Relaxed structures from a DFT study of an O vacancy near the interface of orthorhombic Hf0.5Zr0.5O2(100) on amorphous SiO2

They can include metastable forms and reference structures, such as a clean host or a free molecule. Learned potentials proposed many of the starting structures, and made any amorphous part.

A periodic cell (Hf25O173Si37Zr25, charge +2), relaxed in r2SCAN:
260
Lattice="11.3069 0 0 0.0483 11.343 0 0 0 25.8547" pbc="T T T"
O 9.674 7.927 0.012
O 11.188 10.22 0.057
O 6.736 0.988 0.194
O 2.855 5.952 0.17
O 4.939 7.601 0.229
O 9.305 1.798 0.294
O 0.324 6.708 0.329
O 7.257 8.775 0.262
O 4.863 4.026 0.44
O 2.445 10.863 0.391
Zr 2.436 1.775 0.949
Zr 9.119 4.038 0.938
Hf 1.082 4.898 0.935
Hf 3.546 9.23 1.05
Zr 11.289 8.54 1.186
Zr 4.641 5.781 1.27
Zr 6.839 10.615 1.297
Hf 5.922 2.693 1.379
Hf 8.227 7.326 1.393
Hf 10.472 0.541 1.451
O 4.262 1.506 1.804
O 10.923 3.603 1.839
O 8.808 10.663 1.771
O 6.593 6.116 1.864
O 1.852 8.382 1.902
O 7.708 3.239 2.45
O 5.322 10.023 2.44
O 0.946 1.011 2.494
O 2.045 3.337 2.459
O 8.908 5.528 2.577
O 9.913 7.849 2.559
O 3.248 5.517 2.678
O 4.165 7.853 2.655
O 11.041 10.161 2.729
O 6.505 0.942 2.788
O 0.723 6.044 2.943
O 5.313 3.914 3.049
O 7.488 8.614 2.972
O 9.8 1.539 3.145
O 3.011 10.651 3.083
Zr 4.6 0.435 3.63
Zr 0.282 2.765 3.623
Zr 7.073 5.026 3.635
Zr 2.426 7.264 3.607
Zr 9.272 9.616 3.725
Hf 7.971 1.733 4.043
Hf 3.446 3.995 4.01
Hf 10.32 6.219 3.995
Hf 5.645 8.526 3.957
Hf 1.256 10.81 4.017
O 3.504 1.903 4.502
O 10.346 4.153 4.532
O 5.833 6.46 4.469
O 1.244 8.718 4.529
O 8.125 11.023 4.586
O 9.593 8.006 5.045
O 0.518 1.208 5.095
O 7.319 3.471 5.092
O 2.777 5.736 5.127
O 5.077 10.273 5.077
O 1.69 3.481 5.238
O 8.48 5.739 5.193
O 3.943 8.022 5.263
O 6.21 1.214 5.389
O 10.717 10.301 5.374
O 4.697 4.158 5.743
O 0.195 6.444 5.726
O 6.981 8.747 5.67
O 9.185 1.915 5.826
O 2.474 11.008 5.774
Zr 4.609 6.267 6.244
Zr 2.32 1.73 6.301
Zr 9.13 3.995 6.28
Zr 0.087 8.543 6.298
Zr 6.878 10.806 6.296
Hf 8.152 7.336 6.531
Hf 1.405 5.064 6.627
Hf 3.669 9.619 6.617
Hf 10.375 0.537 6.706
Hf 5.882 2.8 6.679
O 6.456 6.131 7.091
O 4.174 1.626 7.23
O 10.979 3.914 7.187
O 1.944 8.508 7.157
O 8.655 10.768 7.31
O 9.888 7.885 7.625
O 0.851 1.053 7.689
O 3.186 5.589 7.699
O 5.436 10.16 7.735
O 7.651 3.352 7.766
O 8.813 5.599 7.801
O 4.327 7.905 7.835
O 2.034 3.335 7.922
O 10.993 10.165 8.026
O 6.554 1.082 8.085
O 0.805 6.215 8.331
O 7.523 8.419 8.264
O 5.281 3.894 8.443
O 9.776 1.704 8.532
O 3.096 10.706 8.454
Zr 0.205 2.849 8.935
Zr 6.98 5.16 8.882
Zr 2.553 7.382 8.856
Zr 4.746 0.57 8.995
Zr 9.101 9.632 8.99
Hf 10.256 6.319 9.093
Hf 5.716 8.612 9.231
Hf 1.232 10.762 9.246
Hf 3.467 4.027 9.297
Hf 7.92 1.934 9.424
O 5.724 6.548 9.67
O 1.315 8.717 9.723
O 10.298 4.283 9.822
O 3.561 1.966 9.916
O 0.583 1.187 10.229
O 9.75 8.05 10.161
O 2.77 5.791 10.261
O 8.516 11.337 10.279
O 8.435 5.957 10.36
O 5.234 10.339 10.437
O 7.287 3.685 10.476
O 3.961 8.149 10.506
O 1.651 3.491 10.594
O 7.39 9.116 10.609
O 6.201 1.343 10.699
O 10.931 10.263 10.716
O 0.054 6.436 10.973
O 4.656 4.272 11.103
O 2.486 10.985 11.147
O 9.116 2.25 11.282
Hf 10.236 0.628 11.544
Zr 2.343 1.633 11.533
Zr 9.059 4.322 11.536
Zr 4.492 6.378 11.467
Zr 0.245 8.43 11.501
Hf 8.326 7.606 11.671
Zr 6.778 10.887 11.659
Hf 1.317 5.186 11.814
O 6.458 6.644 12.093
Hf 3.521 9.561 12.241
Hf 5.879 3.075 12.254
O 1.978 8.319 12.302
O 10.929 3.933 12.47
O 0.476 1.447 12.745
O 9.816 8.515 12.744
O 3.954 1.488 12.799
O 2.998 5.926 12.832
O 8.89 5.988 12.966
O 7.223 8.788 13.13
O 5.205 10.579 13.11
O 9.499 11.036 13.113
O 7.413 4.084 13.235
O 4.644 7.905 13.167
O 6.451 1.307 13.26
O 1.979 3.424 13.273
Si 0.385 2.905 13.45
Si 6.198 7.595 13.452
O 0.712 5.991 13.617
Si 5.018 0.711 13.807
O 4.662 3.77 13.752
Si 9.928 9.679 13.909
O 2.761 10.16 14.012
Si 7.885 5.409 14.142
Si 2.144 6.332 14.245
O 0.224 9.521 14.179
Si 3.215 3.775 14.451
O 6.723 6.514 14.564
O 11.092 2.849 14.889
Si 1.719 9.298 14.881
O 2.214 7.747 14.965
O 2.768 5.151 15.181
O 8.995 9.499 15.193
O 4.807 0.886 15.402
O 2.894 2.56 15.475
O 8.694 5.118 15.497
O 0.21 0.425 15.952
Si 10.991 1.915 16.204
Si 4.106 2.006 16.398
O 9.423 1.807 16.548
O 9.648 7.388 16.522
O 1.577 9.683 16.451
O 5.023 3.337 16.624
Si 9.16 8.923 16.706
Si 9.413 5.815 16.797
O 10.775 5.013 17.121
Si 0.435 10.616 17.099
O 0.521 2.66 17.358
O 7.46 3.219 17.413
O 10.352 9.802 17.366
O 7.744 9.039 17.507
O 3.655 1.485 17.864
Si 8.653 2.271 17.891
Si 6.001 3.699 17.868
O 8.581 5.665 18.149
Si 11.075 3.823 18.197
O 6.051 5.261 18.307
O 0.847 11.34 18.479
O 8.072 0.97 18.632
O 9.716 3.127 18.779
Si 7.05 8.9 18.996
O 5.541 2.769 19.102
Si 7.341 5.86 19.138
O 5.427 8.992 19.203
Si 4.225 1.867 19.363
O 0.709 4.304 19.38
O 7.363 7.414 19.527
O 1.273 6.883 19.703
O 7.718 10.039 19.921
Si 8.427 0.116 19.958
O 0.513 9.35 20.025
Si 0.292 10.933 19.954
O 4.659 0.516 20.11
O 10.047 11.248 20.054
O 3.275 2.667 20.42
Si 1.186 5.426 20.405
O 3.037 8.74 20.439
O 7.509 5.015 20.498
Si 1.505 8.23 20.576
Si 4.643 8.76 20.628
O 2.654 5.115 20.972
O 0.977 0.386 21.137
O 8.002 0.983 21.228
O 5.097 4.338 21.26
O 5.124 7.403 21.373
Si 3.576 3.903 21.464
Si 4.675 0.139 21.694
O 0.178 5.498 21.674
O 5.061 9.915 21.689
Si 6.596 4.595 21.766
O 1.01 7.942 22.101
O 3.256 0.389 22.371
Si 7.233 1.649 22.444
O 7.215 3.252 22.388
O 5.743 1.033 22.512
Si 1.682 0.604 22.559
Si 0.425 6.606 22.832
O 6.503 5.773 22.876
Si 5.44 6.995 22.907
O 3.368 3.642 23.057
O 1.387 2.08 23.163
O 4.081 6.626 23.688
O 10.373 6.721 23.692
O 6.138 8.214 23.743
O 1.229 10.873 23.683
O 8.068 1.305 23.798
O 1.589 6.191 23.862
Si 2.505 2.794 24.132
Si 2.806 6.893 24.672
O 3.311 1.676 24.971
O 2.639 8.422 25.186
Si 7.924 1.818 25.294
Si 10.178 6.379 25.272
Si 5.873 8.636 25.256
Si 1.14 11.048 25.269
O 1.87 3.522 25.496
O 10.68 4.725 25.523
O 7.434 3.322 25.663
O 5.203 10.055 25.67
O 0.597 1.17 25.812
O 8.635 5.828 25.823

A periodic cell (Hf25O173Si37Zr25, charge +2), relaxed in HSE06:
260
Lattice="11.3069 0 0 0.0483 11.343 0 0 0 25.8547" pbc="T T T"
O 9.691 7.949 0.018
O 2.882 5.975 0.145
O 11.2 10.235 0.066
O 6.755 1.023 0.2
O 4.965 7.622 0.217
O 9.315 1.846 0.296
O 0.347 6.745 0.322
O 7.275 8.816 0.263
O 4.893 4.081 0.444
O 2.454 10.889 0.387
Zr 9.13 4.08 0.947
Hf 1.096 4.937 0.944
Zr 2.431 1.797 0.955
Hf 3.556 9.24 1.016
Zr 11.295 8.56 1.191
Zr 4.649 5.817 1.268
Zr 6.836 10.647 1.296
Hf 10.467 0.568 1.448
Hf 5.928 2.735 1.382
Hf 8.232 7.354 1.392
O 4.252 1.571 1.82
O 8.795 10.712 1.786
O 10.924 3.671 1.862
O 6.592 6.154 1.873
O 1.861 8.428 1.895
O 5.325 10.07 2.441
O 0.933 1.051 2.488
O 7.704 3.286 2.454
O 2.034 3.359 2.473
O 8.902 5.566 2.579
O 4.169 7.885 2.637
O 9.91 7.891 2.555
O 3.237 5.549 2.659
O 11.037 10.189 2.707
O 6.499 0.98 2.778
O 0.729 6.112 2.937
O 5.311 3.968 3.048
O 7.489 8.659 2.961
O 9.803 1.589 3.136
O 3.016 10.724 3.093
Zr 4.598 0.477 3.622
Zr 0.276 2.795 3.621
Zr 7.062 5.064 3.632
Zr 2.439 7.293 3.586
Zr 9.268 9.653 3.71
Hf 7.963 1.776 4.036
Hf 3.437 4.028 4.008
Hf 10.323 6.254 3.99
Hf 5.645 8.565 3.953
Hf 1.251 10.854 3.999
O 3.519 1.939 4.526
O 10.371 4.196 4.545
O 5.848 6.509 4.475
O 1.263 8.756 4.512
O 8.137 11.07 4.598
O 9.596 8.036 5.035
O 0.518 1.242 5.079
O 7.319 3.516 5.087
O 2.77 5.775 5.114
O 5.075 10.321 5.079
O 8.487 5.76 5.171
O 3.95 8.059 5.248
O 1.699 3.502 5.255
O 10.696 10.334 5.289
O 6.204 1.26 5.37
O 4.68 4.212 5.734
O 0.196 6.475 5.724
O 6.985 8.804 5.652
O 9.18 1.975 5.81
O 2.455 11.045 5.776
Zr 4.576 6.308 6.244
Zr 0.116 8.582 6.234
Zr 2.332 1.753 6.304
Zr 9.139 4.042 6.262
Zr 6.867 10.86 6.274
Hf 8.114 7.345 6.493
Hf 10.36 0.562 6.645
Hf 1.395 5.086 6.64
Hf 3.667 9.653 6.617
Hf 5.851 2.848 6.67
O 6.433 6.136 7.056
O 1.957 8.522 7.137
O 10.959 3.938 7.215
O 4.161 1.69 7.261
O 8.63 10.8 7.338
O 9.891 7.906 7.602
O 0.806 1.105 7.653
O 7.641 3.428 7.75
O 3.171 5.633 7.694
O 5.448 10.21 7.732
O 8.808 5.644 7.783
O 4.313 7.956 7.833
O 11.061 10.137 7.801
O 6.561 1.141 8.025
O 2.014 3.348 7.958
O 7.506 8.361 8.228
O 0.807 6.246 8.328
O 5.279 3.936 8.446
O 3.09 10.787 8.428
O 9.734 1.656 8.515
Zr 9.219 9.477 8.792
Zr 6.957 5.25 8.863
Zr 2.533 7.419 8.86
Zr 4.81 0.582 9.03
Zr 0.191 2.839 8.957
Hf 10.278 6.296 9.119
Hf 1.214 10.807 9.134
Hf 5.713 8.689 9.238
Hf 7.902 2.084 9.328
Hf 3.458 4.014 9.342
O 5.728 6.625 9.647
O 1.215 8.782 9.649
O 10.316 4.313 9.818
O 3.642 1.951 10.052
O 0.587 1.18 10.185
O 9.753 8.023 10.157
O 2.771 5.798 10.25
O 8.437 5.965 10.341
O 10.524 10.396 10.299
O 7.299 3.739 10.437
O 5.171 10.371 10.416
O 3.891 8.168 10.469
O 7.486 9.285 10.508
O 6.405 1.284 10.604
O 1.635 3.509 10.619
O 0.072 6.517 10.999
O 9.2 2.231 11.109
O 4.711 4.324 11.078
O 2.23 10.868 11.136
Zr 4.461 6.417 11.418
Zr 0.154 8.648 11.409
Zr 2.224 1.576 11.528
Zr 9.073 4.305 11.495
Hf 8.308 7.644 11.63
Hf 10.232 0.518 11.663
Hf 1.297 5.266 11.868
Zr 6.683 10.793 11.903
O 6.439 6.675 12.027
Hf 5.934 3.064 12.155
O 8.509 11.264 12.211
O 1.827 8.25 12.261
Hf 3.321 9.548 12.335
O 10.892 4.017 12.512
O 0.401 1.549 12.697
O 3.06 5.887 12.839
O 9.842 8.277 12.798
O 8.817 5.942 12.895
O 10.965 10.384 12.946
O 3.467 1.076 12.997
O 4.596 7.884 13.094
O 7.15 8.8 13.061
O 6.075 1.277 13.164
O 7.38 4.034 13.216
O 1.94 3.399 13.291
O 5.08 10.446 13.257
Si 6.144 7.587 13.391
Si 0.341 2.961 13.465
O 4.577 3.464 13.605
O 0.847 5.886 13.766
Si 4.753 0.598 13.868
Si 10.307 9.315 13.992
Si 7.841 5.394 14.087
O 2.6 9.935 14.14
Si 2.311 6.196 14.329
Si 3.208 3.596 14.42
O 6.671 6.5 14.491
O 0.26 8.712 14.771
O 11.033 2.767 14.885
O 9.139 9.596 15.073
O 2.965 4.988 15.185
O 2.539 7.532 15.17
Si 1.814 8.985 15.169
O 8.649 5.122 15.441
O 4.728 0.762 15.476
O 2.847 2.44 15.491
O 0.319 0.36 15.975
Si 11.03 1.835 16.211
Si 4.055 1.918 16.433
O 9.509 7.414 16.457
O 9.472 1.664 16.582
O 5.011 3.23 16.579
Si 9.167 8.993 16.613
Si 9.378 5.831 16.729
O 1.713 9.603 16.67
O 10.759 5.048 17.035
Si 0.499 10.562 17.145
O 0.521 2.684 17.32
O 7.454 3.117 17.344
O 10.391 9.768 17.343
O 7.74 9.18 17.396
Si 6.004 3.63 17.796
O 3.614 1.465 17.918
Si 8.672 2.224 17.87
Si 11.057 3.864 18.122
O 8.582 5.609 18.092
O 6.056 5.205 18.18
O 0.766 0.024 18.507
O 8.097 0.974 18.689
O 9.711 3.152 18.705
Si 7.051 8.948 18.885
Si 7.309 5.851 19.023
O 5.526 2.778 19.077
O 5.441 9.075 19.178
O 0.66 4.374 19.319
O 7.312 7.423 19.3
Si 4.222 1.88 19.385
O 1.299 6.916 19.693
O 7.773 9.993 19.876
Si 8.441 0.085 19.988
O 0.559 9.379 20.041
Si 0.301 10.953 19.988
O 4.682 0.553 20.148
O 10.057 11.24 20.131
O 3.273 2.675 20.439
O 7.448 5.084 20.428
Si 1.164 5.455 20.373
O 3.079 8.748 20.442
Si 1.546 8.25 20.576
Si 4.685 8.809 20.612
O 2.618 5.105 20.95
O 0.991 0.417 21.156
O 7.966 0.896 21.273
O 5.068 4.37 21.259
O 5.194 7.457 21.35
Si 3.555 3.921 21.467
Si 4.684 0.171 21.726
Si 6.583 4.625 21.71
O 0.169 5.539 21.651
O 5.08 9.95 21.696
O 1.04 7.959 22.095
O 7.227 3.267 22.276
O 3.261 0.403 22.398
Si 7.228 1.672 22.438
Si 1.69 0.624 22.578
O 5.734 1.075 22.555
O 6.515 5.785 22.842
Si 0.442 6.628 22.819
Si 5.476 7.026 22.883
O 3.346 3.67 23.062
O 1.389 2.094 23.189
O 4.104 6.673 23.652
O 10.4 6.743 23.695
O 6.178 8.225 23.744
O 1.23 10.89 23.694
O 8.072 1.39 23.799
O 1.611 6.213 23.843
Si 2.503 2.82 24.148
Si 2.833 6.912 24.646
O 3.313 1.714 24.993
O 2.67 8.437 25.17
Si 5.901 8.657 25.25
Si 7.933 1.867 25.302
Si 10.198 6.408 25.275
Si 1.143 11.068 25.276
O 1.87 3.539 25.519
O 10.692 4.761 25.543
O 7.444 3.364 25.685
O 5.225 10.072 25.667
O 0.601 1.186 25.82
O 8.655 5.857 25.831

A periodic cell (Hf25O173Si37Zr25, charge +1, net moment 1 μB), relaxed in HSE06:
260
Lattice="11.3069 0 0 0.0483 11.343 0 0 0 25.8547" pbc="T T T"
O 9.693 7.951 0.019
O 2.887 5.976 0.147
O 11.203 10.231 0.061
O 6.753 1.028 0.194
O 4.964 7.622 0.228
O 9.317 1.853 0.289
O 0.353 6.752 0.321
O 7.276 8.82 0.258
O 4.899 4.095 0.429
O 2.454 10.893 0.384
Zr 2.421 1.801 0.962
Zr 9.128 4.088 0.953
Hf 1.101 4.947 0.96
Hf 3.559 9.255 1.041
Zr 11.295 8.562 1.2
Zr 4.649 5.816 1.286
Zr 6.837 10.652 1.296
Hf 10.465 0.572 1.446
Hf 5.921 2.744 1.377
Hf 8.23 7.36 1.396
O 4.246 1.58 1.807
O 8.795 10.717 1.769
O 10.922 3.677 1.857
O 6.593 6.165 1.873
O 1.861 8.431 1.894
O 7.697 3.291 2.445
O 5.318 10.065 2.424
O 0.931 1.056 2.478
O 2.026 3.364 2.467
O 8.898 5.573 2.582
O 4.159 7.884 2.649
O 9.906 7.896 2.558
O 3.212 5.551 2.652
O 11.032 10.196 2.702
O 6.483 0.988 2.769
O 0.718 6.12 2.935
O 5.302 3.996 3.026
O 7.486 8.668 2.951
O 9.799 1.596 3.121
O 3.013 10.721 3.064
Zr 4.592 0.477 3.62
Zr 0.267 2.805 3.624
Zr 7.064 5.074 3.642
Zr 2.428 7.3 3.605
Zr 9.267 9.66 3.717
Hf 7.958 1.779 4.032
Hf 3.436 4.039 4.013
Hf 10.316 6.263 4.005
Hf 5.647 8.564 3.956
Hf 1.251 10.852 3.997
O 3.524 1.953 4.504
O 10.365 4.208 4.536
O 5.841 6.507 4.47
O 1.262 8.764 4.513
O 8.12 11.072 4.557
O 9.588 8.052 5.039
O 0.52 1.249 5.061
O 7.311 3.523 5.073
O 2.77 5.782 5.112
O 5.071 10.318 5.054
O 1.697 3.513 5.246
O 8.485 5.775 5.19
O 3.953 8.056 5.256
O 10.711 10.343 5.286
O 6.213 1.258 5.372
O 6.982 8.8 5.641
O 4.689 4.221 5.726
O 0.198 6.496 5.718
O 2.472 11.06 5.747
O 9.186 1.986 5.776
Zr 2.329 1.766 6.298
Zr 9.126 4.043 6.279
Zr 4.584 6.309 6.259
Zr 0.087 8.599 6.264
Zr 6.867 10.849 6.278
Hf 8.127 7.374 6.532
Hf 10.367 0.585 6.639
Hf 1.387 5.102 6.642
Hf 3.657 9.656 6.612
Hf 5.857 2.844 6.676
O 6.436 6.173 7.078
O 1.94 8.544 7.137
O 4.15 1.705 7.24
O 10.96 3.965 7.192
O 8.658 10.812 7.238
O 0.831 1.109 7.635
O 9.879 7.934 7.613
O 7.639 3.407 7.733
O 3.164 5.642 7.689
O 5.423 10.214 7.697
O 8.795 5.652 7.801
O 4.298 7.962 7.843
O 11.034 10.175 7.834
O 2.006 3.368 7.949
O 6.531 1.136 8.036
O 7.501 8.467 8.231
O 0.795 6.266 8.324
O 9.773 1.727 8.446
O 5.267 3.948 8.432
O 3.08 10.794 8.409
Zr 0.185 2.859 8.947
Zr 6.956 5.217 8.877
Zr 2.524 7.426 8.865
Zr 9.163 9.622 8.875
Zr 4.777 0.586 9.015
Hf 10.257 6.351 9.123
Hf 1.21 10.816 9.14
Hf 5.713 8.695 9.239
Hf 7.931 1.978 9.35
Hf 3.449 4.021 9.341
O 5.738 6.626 9.653
O 1.232 8.784 9.655
O 10.329 4.339 9.817
O 3.602 1.958 10.023
O 0.587 1.193 10.166
O 2.765 5.809 10.247
O 9.715 8.071 10.163
O 8.432 5.97 10.349
O 10.599 10.373 10.345
O 7.312 3.711 10.426
O 5.174 10.392 10.359
O 3.899 8.175 10.493
O 1.633 3.524 10.624
O 7.408 9.205 10.601
O 6.323 1.348 10.677
O 0.056 6.536 10.994
O 9.203 2.23 11.114
O 4.708 4.32 11.063
O 2.257 10.876 11.13
Zr 4.472 6.409 11.42
Zr 0.147 8.654 11.415
Zr 2.211 1.578 11.522
Zr 9.066 4.302 11.48
Hf 10.175 0.502 11.659
Hf 8.301 7.628 11.675
Zr 6.703 10.851 11.848
Hf 1.28 5.274 11.857
Hf 5.935 3.047 12.139
O 6.435 6.614 12.057
O 1.825 8.252 12.272
Hf 3.334 9.529 12.313
O 8.506 11.242 12.355
O 10.884 4.021 12.511
O 0.37 1.543 12.674
O 3.048 5.878 12.829
O 9.862 8.259 12.822
O 8.816 5.917 12.915
O 3.476 1.096 12.988
O 10.978 10.379 12.95
O 4.604 7.859 13.11
O 6.09 1.293 13.209
O 7.402 3.988 13.215
O 7.182 8.713 13.153
O 5.094 10.456 13.187
O 1.926 3.385 13.286
Si 0.327 2.95 13.449
Si 6.146 7.526 13.425
O 4.571 3.476 13.596
Si 4.759 0.59 13.847
O 0.837 5.891 13.763
Si 10.322 9.318 13.997
Si 7.837 5.345 14.092
O 2.638 9.927 14.139
Si 2.305 6.191 14.318
Si 3.201 3.59 14.403
O 6.641 6.409 14.518
O 0.276 8.727 14.791
O 11.038 2.753 14.881
O 9.162 9.599 15.09
O 2.949 4.978 15.177
O 2.542 7.521 15.171
Si 1.838 8.984 15.162
O 8.66 5.092 15.447
O 4.708 0.728 15.465
O 2.849 2.438 15.486
O 0.331 0.349 15.978
Si 11.04 1.824 16.204
Si 4.056 1.898 16.414
O 9.515 7.399 16.461
O 9.484 1.649 16.586
O 5.027 3.2 16.57
Si 9.189 8.982 16.616
Si 9.383 5.815 16.725
O 1.744 9.602 16.67
O 10.766 5.039 17.043
Si 0.519 10.548 17.143
O 0.527 2.674 17.32
O 7.465 3.101 17.351
O 7.762 9.174 17.407
O 10.417 9.746 17.357
Si 6.009 3.61 17.788
O 3.614 1.457 17.907
Si 8.683 2.208 17.871
Si 11.064 3.851 18.122
O 8.587 5.596 18.091
O 6.059 5.185 18.175
O 0.781 0.015 18.507
O 8.105 0.958 18.692
O 9.72 3.136 18.71
Si 7.064 8.937 18.887
Si 7.311 5.836 19.015
O 5.528 2.764 19.073
O 5.453 9.07 19.18
O 0.661 4.363 19.325
O 7.311 7.408 19.295
Si 4.219 1.87 19.374
O 1.301 6.908 19.694
O 7.784 9.978 19.887
Si 8.451 0.072 19.991
O 0.571 9.374 20.044
Si 0.312 10.947 19.985
O 4.671 0.541 20.14
O 10.067 11.23 20.131
O 3.275 2.669 20.432
O 7.449 5.077 20.425
Si 1.167 5.447 20.375
O 3.088 8.735 20.439
Si 1.553 8.242 20.577
Si 4.694 8.803 20.613
O 2.624 5.098 20.944
O 0.997 0.416 21.154
O 7.976 0.886 21.275
O 5.071 4.359 21.256
O 5.204 7.454 21.354
Si 3.556 3.912 21.465
Si 4.682 0.167 21.72
Si 6.584 4.619 21.708
O 0.177 5.535 21.657
O 5.083 9.948 21.694
O 1.046 7.955 22.094
O 7.234 3.262 22.268
O 3.262 0.399 22.397
Si 7.232 1.667 22.436
O 5.736 1.075 22.54
Si 1.691 0.625 22.58
O 6.517 5.778 22.84
Si 0.449 6.627 22.826
Si 5.479 7.022 22.89
O 3.344 3.665 23.058
O 1.388 2.097 23.182
O 4.106 6.67 23.653
O 10.406 6.746 23.697
O 1.23 10.891 23.692
O 8.07 1.387 23.798
O 1.622 6.217 23.844
O 6.179 8.219 23.75
Si 2.498 2.822 24.152
Si 2.84 6.919 24.657
O 3.307 1.714 24.99
O 2.68 8.444 25.172
Si 7.932 1.872 25.302
Si 10.202 6.412 25.281
Si 5.896 8.657 25.257
Si 1.144 11.067 25.276
O 1.867 3.545 25.519
O 10.694 4.769 25.547
O 7.445 3.37 25.675
O 5.223 10.075 25.661
O 0.596 1.186 25.81
O 8.655 5.861 25.83
